Relaxed structures: K2LiSb

One point defect at a time was put into K2LiSb: Li vacancy; K vacancy. The perfect cell has 32 atoms. Its lattice was held, and the atoms relaxed.

K2LiSb (Cmcm), relaxed in r2SCAN:
{"group": "Cmcm", "cell": {"a": 10.538, "b": 8.635, "c": 6.267}, "sites": [["K", "8g", 0.1679, 0.3663, 0.75], ["Li", "4a", 0, 0, 0], ["Sb", "4c", 0, 0.251, 0.25]]}

A neutral Li vacancy in K2LiSb (Cmcm), 32-atom cell, relaxed in r2SCAN:
{"group": "C2/m", "cell": {"a": 12.534, "b": 21.077, "c": 10.669, "beta": 125.97}, "sites": [["K", "8j", 0.0565, 0.1639, 0.8647], ["K", "8j", 0.0603, 0.3327, 0.8675], ["K", "8j", 0.1931, 0.417, 0.634], ["K", "8j", 0.2009, 0.0858, 0.6411], ["Li", "2b", 0, 0.5, 0], ["Li", "4f", 0.25, 0.25, 0.5], ["Li", "4h", 0, 0.2505, 0.5], ["Li", "4i", 0.2388, 0, 0.996], ["Sb", "4i", 0.0051, 0, 0.272], ["Sb", "4i", 0.0081, 0.5, 0.7552], ["Sb", "8j", 0.2486, 0.2484, 0.2483]]}

A neutral Li vacancy in K2LiSb (Cmcm), 32-atom cell, relaxed in PBEsol:
{"group": "C2/m", "cell": {"a": 12.404, "b": 20.883, "c": 10.558, "beta": 125.98}, "sites": [["K", "8j", 0.0557, 0.1635, 0.8631], ["K", "8j", 0.0598, 0.3334, 0.8666], ["K", "8j", 0.1934, 0.4163, 0.6349], ["K", "8j", 0.201, 0.0864, 0.6414], ["Li", "2b", 0, 0.5, 0], ["Li", "4f", 0.25, 0.25, 0.5], ["Li", "4h", 0, 0.2506, 0.5], ["Li", "4i", 0.2393, 0, 0.9967], ["Sb", "4i", 0.006, 0.5, 0.7516], ["Sb", "4i", 0.0062, 0, 0.2738], ["Sb", "8j", 0.2472, 0.2484, 0.2454]]}

A neutral K vacancy in K2LiSb (Cmcm), 32-atom cell, spin-polarized, relaxed in r2SCAN:
31
Lattice="0 8.6349 -6.267 0 8.6349 6.267 10.5383 0 -6.267" pbc="T T T"
Sb 10.476 10.828 -7.816
K 8.71 5.544 -7.708
K 7.034 9.581 -7.529
Li 0.043 8.661 -6.272
Li 10.516 8.67 -6.249
Li 5.246 12.933 -6.229
K 8.693 3.07 -4.7
Sb 0.024 6.505 -4.7
K 4.078 7.434 -4.7
Sb 5.16 10.8 -4.7
K 1.725 11.8 -4.7
K 8.708 11.913 -4.7
K 7.064 16.202 -4.7
Li 10.516 8.67 -3.152
Li 5.246 12.933 -3.172
Li 5.292 4.309 -3.087
Li 0.043 8.661 -3.128
K 7.034 9.581 -1.871
K 8.71 5.544 -1.693
Sb 5.214 15.092 -1.679
K 3.463 1.16 -1.566
K 1.755 5.475 -1.636
K 3.463 9.795 -1.568
Sb 10.476 10.828 -1.584
Sb 5.214 6.457 -1.455
K 1.755 14.11 -1.498
Li 5.292 12.944 -0.047
Sb 0.112 6.476 1.567
K 3.538 7.515 1.567
Sb 5.225 10.807 1.567
K 1.736 11.824 1.567

A neutral K vacancy in K2LiSb (Cmcm), 32-atom cell, spin-polarized, relaxed in PBEsol:
31
Lattice="0 8.544 -6.2019 0 8.544 6.2019 10.4414 0 -6.2019" pbc="T T T"
Sb 10.379 10.739 -7.734
K 8.616 5.505 -7.604
K 6.988 9.479 -7.439
Li 10.422 8.576 -6.177
Li 5.198 12.796 -6.167
K 8.605 3.03 -4.651
Sb 0.024 6.414 -4.651
K 4.044 7.343 -4.651
Sb 5.11 10.663 -4.651
K 1.717 11.681 -4.651
K 8.621 11.791 -4.651
K 7.007 16.017 -4.651
Li 0.046 8.571 -3.093
Li 10.422 8.576 -3.126
Li 5.198 12.796 -3.135
Li 5.248 4.255 -3.048
K 6.988 9.479 -1.864
K 8.616 5.505 -1.699
Sb 5.167 14.958 -1.66
K 3.418 1.149 -1.55
K 1.745 5.434 -1.606
K 3.418 9.693 -1.551
Sb 10.379 10.739 -1.569
K 1.745 13.978 -1.495
Sb 5.167 6.414 -1.441
Li 5.248 12.799 -0.053
Li 0.046 0.027 -0.008
Sb 0.104 6.385 1.55
K 3.481 7.413 1.55
Sb 5.177 10.663 1.55
K 1.734 11.689 1.55
